Relaxed crystal structures

LiYSe2 (R-3m), relaxed in HSE06:
{"group": "R-3m", "cell": {"a": 4.052, "c": 19.427}, "sites": [["Li", "3a", 0, 0, 0], ["Y", "3b", 0, 0, 0.5], ["Se", "6c", 0, 0, 0.2508]]}

LiYS2 (R-3m), relaxed in HSE06:
{"group": "R-3m", "cell": {"a": 3.899, "c": 18.457}, "sites": [["Li", "3a", 0, 0, 0], ["Y", "3b", 0, 0, 0.5], ["S", "6c", 0, 0, 0.2499]]}

YAs (Fm-3m), relaxed in HSE06:
{"group": "Fm-3m", "cell": {"a": 5.815}, "sites": [["Y", "4a", 0, 0, 0], ["As", "4b", 0.5, 0.5, 0.5]]}

LiY2AsSe2 (P-3m1), relaxed in HSE06:
{"group": "P-3m1", "cell": {"a": 4.079, "c": 9.828}, "sites": [["Li", "1a", 0, 0, 0], ["Se", "2d", "1/3", "2/3", 0.1625], ["Y", "2d", "2/3", "1/3", 0.3264], ["As", "1b", 0, 0, 0.5]]}

LiY3As2Se2 (R-3m), relaxed in HSE06:
{"group": "R-3m", "cell": {"a": 4.09, "c": 39.55}, "sites": [["Li", "3a", 0, 0, 0], ["Se", "6c", 0, 0, 0.3737], ["Y", "6c", 0, 0, 0.2524], ["As", "6c", 0, 0, 0.124], ["Y", "3b", 0, 0, 0.5]]}

LiYTe2 (R-3m), relaxed in HSE06:
{"group": "R-3m", "cell": {"a": 4.327, "c": 21.103}, "sites": [["Li", "3a", 0, 0, 0], ["Y", "3b", 0, 0, 0.5], ["Te", "6c", 0, 0, 0.2516]]}

YAlSiSe (P3m1), relaxed in HSE06:
{"group": "P3m1", "cell": {"a": 4.092, "c": 6.575}, "sites": [["Y", "1a", 0, 0, 0], ["Si", "1b", "1/3", "2/3", 0.2638], ["Al", "1c", "2/3", "1/3", 0.3857], ["Se", "1c", "2/3", "1/3", 0.7557]]}

LiYSe2 (P3m1), relaxed in HSE06:
{"group": "P3m1", "cell": {"a": 4.109, "c": 6.911}, "sites": [["Y", "1a", 0, 0, 0], ["Se", "1b", "1/3", "2/3", 0.2495], ["Li", "1c", "2/3", "1/3", 0.4212], ["Se", "1c", "2/3", "1/3", 0.7845]]}

NaYSe2 (R-3m), relaxed in HSE06:
{"group": "R-3m", "cell": {"a": 4.126, "c": 20.873}, "sites": [["Na", "3a", 0, 0, 0], ["Y", "3b", 0, 0, 0.5], ["Se", "6c", 0, 0, 0.2432]]}

YMgAsSe (R3m), relaxed in HSE06:
{"group": "R3m", "cell": {"a": 4.052, "c": 19.487}, "sites": [["Mg", "3a", 0, 0, 0], ["Y", "3a", 0, 0, 0.5134], ["As", "3a", 0, 0, 0.2625], ["Se", "3a", 0, 0, 0.756]]}

LiYTeS (R3m), relaxed in HSE06:
{"group": "R3m", "cell": {"a": 4.113, "c": 19.838}, "sites": [["Li", "3a", 0, 0, 0], ["Y", "3a", 0, 0, 0.486], ["Te", "3a", 0, 0, 0.2494], ["S", "3a", 0, 0, 0.7496]]}

Li2YScSe4 (R-3m), relaxed in HSE06:
{"group": "R-3m", "cell": {"a": 3.952, "c": 38.56}, "sites": [["Y", "3a", 0, 0, 0], ["Se", "6c", 0, 0, 0.3768], ["Li", "6c", 0, 0, 0.2485], ["Se", "6c", 0, 0, 0.1276], ["Sc", "3b", 0, 0, 0.5]]}

LiYTeSe (R3m), relaxed in HSE06:
{"group": "R3m", "cell": {"a": 4.189, "c": 20.278}, "sites": [["Li", "3a", 0, 0, 0], ["Y", "3a", 0, 0, 0.4902], ["Te", "3a", 0, 0, 0.2493], ["Se", "3a", 0, 0, 0.7474]]}

Li2LuYTe4 (R-3m), relaxed in HSE06:
{"group": "R-3m", "cell": {"a": 4.307, "c": 42.111}, "sites": [["Y", "3a", 0, 0, 0], ["Te", "6c", 0, 0, 0.3761], ["Li", "6c", 0, 0, 0.2497], ["Te", "6c", 0, 0, 0.1251], ["Lu", "3b", 0, 0, 0.5]]}

AgYTe2 (R-3m), relaxed in r2SCAN:
{"group": "R-3m", "cell": {"a": 4.396, "c": 21.042}, "sites": [["Ag", "3a", 0, 0, 0], ["Y", "3b", 0, 0, 0.5], ["Te", "6c", 0, 0, 0.251]]}

KYTe2 (R-3m), relaxed in HSE06:
{"group": "R-3m", "cell": {"a": 4.482, "c": 24.596}, "sites": [["K", "3a", 0, 0, 0], ["Y", "3b", 0, 0, 0.5], ["Te", "6c", 0, 0, 0.2361]]}
